Relaxed structures: Ta3In2Se6

Films of Ta3In2Se6 with (10-11) faces were cut to different thicknesses. Each has the bulk's composition, and bare surfaces. Indices refer to the conventional cell of the ordered crystal (R32). The in-plane lattice was held at the bulk's, and all atoms relaxed.

The (10-11) surface of Ta3In2Se6 (R32), 5.0 Å film, relaxed in PBEsol:
11
Lattice="8.8927 -0.0021 0 -1.994 5.6136 0 0 0 17.0422" pbc="T T F"
Se 1.018 2.791 6.144
In 3.694 3.068 7.153
Ta 0.372 0.665 7.333
Se 6.97 1.766 7.389
Se 2.85 0.118 7.825
Ta -0.031 3.246 8.521
Se 6.606 4.613 9.217
Ta 1.284 0.989 9.71
Se 2.368 3.293 9.654
In 6.085 0.753 9.889
Se -0.558 2.231 10.899

The (10-11) surface of Ta3In2Se6 (R32), 10.1 Å film, relaxed in PBEsol:
22
Lattice="8.8927 -0.0021 0 -1.994 5.6136 0 0 0 22.0897" pbc="T T F"
Se 1.543 2.763 6.29
Se 7.177 1.486 7.089
Ta 0.612 0.708 7.252
In 3.718 4.237 7.567
Se 0.928 5.544 8.102
Ta 0.075 3.08 8.536
Se 6.73 4.412 8.799
In 5.231 1.739 9.333
Se 2.232 2.919 9.953
Ta 1.34 0.496 10.143
Se 8.042 1.785 10.594
Se 3.518 0.178 11.497
Ta 0.64 3.408 11.946
Se -1.582 4.726 12.137
In 5.729 1.917 12.756
Se 2.879 3.044 13.292
Ta 1.985 0.597 13.554
Se -0.232 1.971 13.988
In 5.326 4.809 14.523
Ta 1.07 4.033 14.839
Se 4.379 0.492 15
Se -0.949 5.04 15.8

The (10-11) surface of Ta3In2Se6 (R32), 15.1 Å film, relaxed in PBEsol:
33
Lattice="8.8927 -0.0021 0 -1.994 5.6136 0 0 0 27.1372" pbc="T T F"
Se 1.568 2.76 6.297
Se 7.197 1.488 7.089
Ta 0.622 0.709 7.252
In 3.73 4.241 7.589
Se 0.933 5.539 8.114
Ta 0.079 3.076 8.543
Se 6.74 4.42 8.805
In 5.205 1.716 9.347
Se 2.242 2.91 9.932
Ta 1.351 0.498 10.172
Se 8.047 1.784 10.585
Se 3.536 0.189 11.543
Ta 0.657 3.4 11.901
Se -1.541 4.737 12.187
In 5.706 2.062 12.748
Se 2.859 3.139 13.219
Ta 1.993 0.707 13.569
Se -0.213 2.048 13.919
In 5.156 5.028 14.389
Se 4.187 0.45 14.951
Ta 1.33 3.639 15.236
Se -0.872 4.945 15.594
Se 3.515 3.334 16.553
Ta 2.623 0.95 16.965
Se 0.41 2.259 17.206
In 5.763 5.076 17.79
Se 4.86 0.591 18.332
Ta 1.983 3.753 18.595
Se -0.233 5.125 19.024
In 7.308 2.352 19.548
Ta 3.055 1.574 19.886
Se 4.36 3.642 20.049
Se 1.027 2.568 20.84
